Relaxed crystal structures

AgW4N6 (Pmm2), relaxed in r2SCAN:
{"group": "Pmm2", "cell": {"a": 2.886, "b": 9.389, "c": 4.997}, "sites": [["Ag", "1a", 0, 0, 0], ["N", "2g", 0, 0.221, -0.0017], ["N", "2h", 0.5, 0.2245, 0.4971], ["W", "2g", 0, 0.3462, 0.3341], ["W", "2h", 0.5, 0.3482, 0.8289], ["N", "1b", 0, 0.5, -0.0006], ["N", "1d", 0.5, 0.5, 0.4987]]}

Ti3W7N12 (P-31m), relaxed in r2SCAN:
{"group": "P-31m", "cell": {"a": 4.982, "c": 10.512}, "sites": [["W", "1a", 0, 0, 0], ["N", "6k", 0.3264, 0, 0.1187], ["W", "6k", 0.662, 0, 0.2392], ["N", "6k", 0.3313, 0, 0.3656], ["Ti", "1b", 0, 0, 0.5], ["Ti", "2d", "1/3", "2/3", 0.5]]}

Ta3W4N9 (P-31m), relaxed in r2SCAN:
{"group": "P-31m", "cell": {"a": 5.046, "c": 15.764}, "sites": [["W", "1a", 0, 0, 0], ["N", "6k", 0.3239, 0, 0.0788], ["W", "6k", 0.6617, 0, 0.1581], ["N", "6k", 0.3281, 0, 0.2441], ["Ta", "6k", 0.6585, 0, 0.3416], ["N", "6k", 0.3201, 0, 0.421], ["W", "1b", 0, 0, 0.5]]}

LiTa3Si6N12 (P63/mcm), relaxed in r2SCAN:
{"group": "P6_3/mcm", "cell": {"a": 5.1, "c": 20.979}, "sites": [["Li", "2b", 0, 0, 0], ["Ta", "2a", 0, 0, 0.25], ["Ta", "4c", "1/3", "2/3", 0.25], ["N", "12k", 0.3289, 0, 0.0818], ["Si", "12k", 0.6637, 0, 0.1089], ["N", "12k", 0.6656, 0, 0.1896]]}

HfRe3N6 (P63/mcm), relaxed in r2SCAN:
{"group": "P6_3/mcm", "cell": {"a": 4.936, "c": 10.778}, "sites": [["Hf", "2b", 0, 0, 0], ["Re", "6g", 0.6597, 0, 0.25], ["N", "12k", 0.3265, 0, 0.1353]]}

Sc2WRe5N12 (Amm2), relaxed in r2SCAN:
{"group": "Amm2", "cell": {"a": 10.996, "b": 8.465, "c": 4.895}, "sites": [["Sc", "4c", 0.2446, 0, 0], ["W", "2a", 0, 0, 0.6625], ["Re", "4d", 0, 0.3305, 0.6697], ["Re", "2b", 0.5, 0, 0.3362], ["Re", "4e", 0.5, 0.3317, 0.331], ["N", "4c", 0.1128, 0, 0.3268], ["N", "8f", 0.1127, 0.1653, 0.8386], ["N", "4c", 0.3874, 0, 0.6711], ["N", "8f", 0.3874, 0.1642, 0.1636]]}

ZrW3Re4N12 (C2/m), relaxed in PBEsol:
{"group": "C2/m", "cell": {"a": 4.91, "b": 8.498, "c": 10.521, "beta": 89.85}, "sites": [["W", "2a", 0, 0, 0], ["Zr", "2c", 0, 0, 0.5], ["W", "4i", 0.6627, 0, 0.2417], ["Re", "8j", 0.6723, 0.3285, 0.2426], ["N", "4i", 0.3261, 0, 0.1212], ["N", "8j", 0.8428, 0.165, 0.1215], ["N", "4i", 0.3304, 0, 0.3607], ["N", "8j", 0.8369, 0.1658, 0.3618]]}

Nb2W3Re3N12 (P-62m), relaxed in PBEsol:
{"group": "P-62m", "cell": {"a": 4.935, "c": 10.354}, "sites": [["Nb", "2e", 0, 0, 0.2372], ["W", "3f", 0.6595, 0, 0], ["N", "6i", 0.3312, 0, 0.1239], ["Re", "3g", 0.3395, 0, 0.5], ["N", "6i", 0.6747, 0, 0.3812]]}

HfRe3N6 (P63/mcm), relaxed in PBEsol:
{"group": "P6_3/mcm", "cell": {"a": 4.917, "c": 10.736}, "sites": [["Hf", "2b", 0, 0, 0], ["Re", "6g", 0.6597, 0, 0.25], ["N", "12k", 0.3278, 0, 0.1347]]}

Nb2WRe5N12 (Amm2), relaxed in PBEsol:
{"group": "Amm2", "cell": {"a": 10.448, "b": 8.504, "c": 4.907}, "sites": [["Nb", "4c", 0.2374, 0, 0], ["W", "2a", 0, 0, 0.6619], ["Re", "4d", 0, 0.3253, 0.6743], ["Re", "2b", 0.5, 0, 0.3412], ["Re", "4e", 0.5, 0.3305, 0.3327], ["N", "4c", 0.122, 0, 0.3311], ["N", "8f", 0.124, 0.1676, 0.8375], ["N", "4c", 0.3815, 0, 0.6762], ["N", "8f", 0.3816, 0.1623, 0.1648]]}

Nb2WRe5N12 (Amm2), relaxed in r2SCAN:
{"group": "Amm2", "cell": {"a": 10.523, "b": 8.532, "c": 4.924}, "sites": [["Nb", "4c", 0.2363, 0, 0], ["W", "2a", 0, 0, 0.6567], ["Re", "4d", 0, 0.3243, 0.6729], ["Re", "2b", 0.5, 0, 0.3391], ["Re", "4e", 0.5, 0.3307, 0.3308], ["N", "4c", 0.1218, 0, 0.328], ["N", "8f", 0.1236, 0.1657, 0.8358], ["N", "4c", 0.3823, 0, 0.6755], ["N", "8f", 0.3823, 0.1619, 0.1624]]}

Nb2WRe5N12 (Cm), relaxed in r2SCAN:
{"group": "Cm", "cell": {"a": 4.966, "b": 8.544, "c": 10.375, "beta": 90.02}, "sites": [["W", "2a", -0.0046, 0, 0.2311], ["Nb", "2a", -0.0043, 0, 0.7628], ["Nb", "2a", 0.659, 0, 0.0003], ["Re", "4b", 0.6744, 0.3249, -0.0005], ["Re", "2a", 0.3373, 0, 0.4949], ["Re", "4b", 0.3278, 0.3301, 0.495], ["N", "2a", 0.3202, 0, 0.126], ["N", "4b", 0.8435, 0.1689, 0.1267], ["N", "2a", 0.322, 0, 0.8759], ["N", "4b", 0.8401, 0.1689, 0.8743], ["N", "2a", 0.6781, 0, 0.3752], ["N", "4b", 0.1565, 0.1588, 0.3756], ["N", "2a", 0.6735, 0, 0.6135], ["N", "4b", 0.1593, 0.1613, 0.6134]]}

Nb2WRe5N12 (Cm), relaxed in r2SCAN:
{"group": "Cm", "cell": {"a": 5.032, "b": 8.894, "c": 10.16, "beta": 101.75}, "sites": [["W", "2a", 0.02, 0, 0.0054], ["Re", "4b", 0.4914, 0.1937, -0.0078], ["N", "2a", 0.377, 0, 0.1066], ["N", "4b", 0.3676, 0.3403, 0.1221], ["Nb", "2a", 0.7672, 0, 0.26], ["N", "2a", 0.1195, 0, 0.3903], ["N", "4b", 0.1137, 0.3379, 0.3688], ["Re", "2a", 0.5069, 0, 0.5], ["Re", "4b", 1.0013, 0.194, 0.497], ["N", "2a", 0.8932, 0, 0.5996], ["N", "4b", 0.882, 0.339, 0.6253], ["Nb", "2a", 0.2518, 0, 0.7509], ["N", "2a", 0.6104, 0, 0.895], ["N", "4b", 0.6055, 0.34, 0.8656]]}

Nb2WRe5N12 (P321), relaxed in r2SCAN:
{"group": "P321", "cell": {"a": 4.884, "c": 10.974}, "sites": [["W", "1a", 0, 0, 0], ["Re", "2d", "1/3", "2/3", -0.0085], ["Re", "1b", 0, 0, 0.5], ["Re", "2d", "1/3", "2/3", 0.5081], ["Nb", "2d", "1/3", "2/3", 0.2468], ["N", "6g", 0.3309, -0.0124, 0.1153], ["N", "6g", 0.6584, -0.012, 0.3858]]}

Nb2WRe5N12 (P321), no spin, relaxed in r2SCAN:
{"group": "P321", "cell": {"a": 4.895, "c": 10.855}, "sites": [["W", "1a", 0, 0, 0], ["Re", "2d", "1/3", "2/3", -0.009], ["Re", "1b", 0, 0, 0.5], ["Re", "2d", "1/3", "2/3", 0.5088], ["Nb", "2d", "1/3", "2/3", 0.2481], ["N", "6g", 0.3302, -0.0136, 0.1167], ["N", "6g", 0.6573, -0.0142, 0.3846]]}

Nb2WRe5N12 (P321), relaxed in PBEsol:
{"group": "P321", "cell": {"a": 4.87, "c": 10.888}, "sites": [["W", "1a", 0, 0, 0], ["Re", "2d", "1/3", "2/3", -0.0085], ["Re", "1b", 0, 0, 0.5], ["Re", "2d", "1/3", "2/3", 0.508], ["Nb", "2d", "1/3", "2/3", 0.2476], ["N", "6g", 0.3312, -0.0123, 0.1162], ["N", "6g", 0.6586, -0.0121, 0.3849]]}
